Relaxed structures: P4/nmm LaOF(101) on P-3m1 CaZn2P2(0001)

1 cell of LaOF(101) on 2 of CaZn2P2(0001), with [010] along [11-20]; the film is strained by −1.4% and −2.0% in the plane and +1.9% along its normal. The learned potential PET-MAD placed the film on the substrate, for up to three pairs of terminations. DFT then relaxed up to 6 Å on each side of the interface, with the rest of the substrate held and the rest of the film rigid, and the same atoms of each slab alone.

The interface (8 Ca, 12 F, 12 La, 12 O, 16 P and 16 Zn atoms), relaxed in r2SCAN+rVV10:
76
Lattice="4.0037 0 0 0 6.9347 0 0 0 60.48" pbc="T T F"
Zn 2 1.157 7.464
Zn 4.002 4.624 7.464
P 4.001 2.312 7.82
P 1.999 5.779 7.82
Ca 4.003 0 9.733
Ca 2.001 3.467 9.733
P 2.002 1.155 11.503
P 0 4.622 11.503
Zn 0 2.312 12.2
Zn 2.002 5.779 12.2
Zn 2.002 1.156 14.008
Zn 0 4.623 14.008
P 0 2.312 14.712
P 2.002 5.779 14.712
Ca 0 0 16.499
Ca 2.002 3.467 16.499
P 2.002 1.156 18.285
P 0 4.623 18.285
Zn 0 2.312 18.99
Zn 2.002 5.779 18.99
Zn 2.002 1.156 20.798
Zn 0 4.623 20.798
P 0 2.312 21.502
P 2.002 5.779 21.502
Ca 0 0 23.289
Ca 2.002 3.467 23.289
P 2.002 1.156 25.076
P 0 4.623 25.076
Zn 0 2.312 25.78
Zn 2.002 5.779 25.78
Zn 2.002 1.156 27.588
Zn 0 4.623 27.588
P 0 2.306 28.291
P 2.002 5.778 28.288
Ca 2.002 3.48 30.061
Ca 0 6.921 30.082
P 2.002 1.162 31.939
P 0 4.621 31.894
Zn 0 2.316 32.335
Zn 2.002 5.77 32.489
O 2.002 5.735 34.492
F 0 2.335 34.573
La 0 4.752 35.167
La 2.001 0.995 35.385
O 0 6.89 36.13
F 2.002 3.465 36.171
O 2.002 1.119 37.783
F 0 4.573 37.77
La 4.003 0.095 38.525
La 2.002 3.275 38.773
O 0.001 2.252 39.509
F 2.001 5.73 39.517
O 2.002 3.398 41.178
F 0 6.854 41.172
La 0 2.385 41.919
La 2.001 5.545 42.156
F 2.001 1.077 42.905
O 0.001 4.533 42.898
F 0 2.2 44.561
O 2.002 5.679 44.567
La 0 4.666 45.307
La 2.001 0.891 45.545
F 2.001 3.358 46.294
O 0.001 6.814 46.286
F 0 4.481 47.95
O 2.002 1.026 47.956
La 4.002 0.008 48.695
La 2 3.178 48.938
O 0 2.168 49.687
F 2.003 5.636 49.707
O 2.001 3.317 51.315
F 0 6.755 51.282
La 4.001 2.298 52.075
La 2.002 5.429 52.31
F 2.002 0.952 53.011
O 4.003 4.461 53.023

The strained slab of P4/nmm LaOF(101) alone (12 F, 12 La and 12 O atoms), relaxed in r2SCAN+rVV10:
36
Lattice="4.0037 0 0 0 6.9347 0 0 0 32" pbc="T T F"
F 0.002 2.345 6.732
O 2.003 5.752 6.732
La 0 4.786 7.436
La 2.002 0.992 7.662
F 2.003 3.466 8.447
O 0.001 6.905 8.416
O 2.002 1.123 10.048
F 0.001 4.584 10.024
La 0 0.102 10.8
La 2.002 3.282 11.035
O 0.001 2.26 11.777
F 2.001 5.739 11.784
O 2.002 3.406 13.446
F 0 6.862 13.44
La 0 2.393 14.187
La 2.001 5.553 14.424
F 2.001 1.085 15.173
O 0.001 4.541 15.165
F 0 2.208 16.829
O 2.002 5.687 16.835
La 0 4.674 17.575
La 2.001 0.899 17.812
F 2.001 3.366 18.562
O 0.001 6.822 18.554
O 2.002 1.034 20.223
F 0 4.489 20.217
La 4.002 0.016 20.963
La 2 3.187 21.206
O 0 2.176 21.955
F 2.003 5.644 21.975
F 0.001 6.764 23.55
O 2.001 3.325 23.583
La 4.001 2.306 24.343
La 2.002 5.438 24.578
F 2.002 0.96 25.279
O 0 4.47 25.291
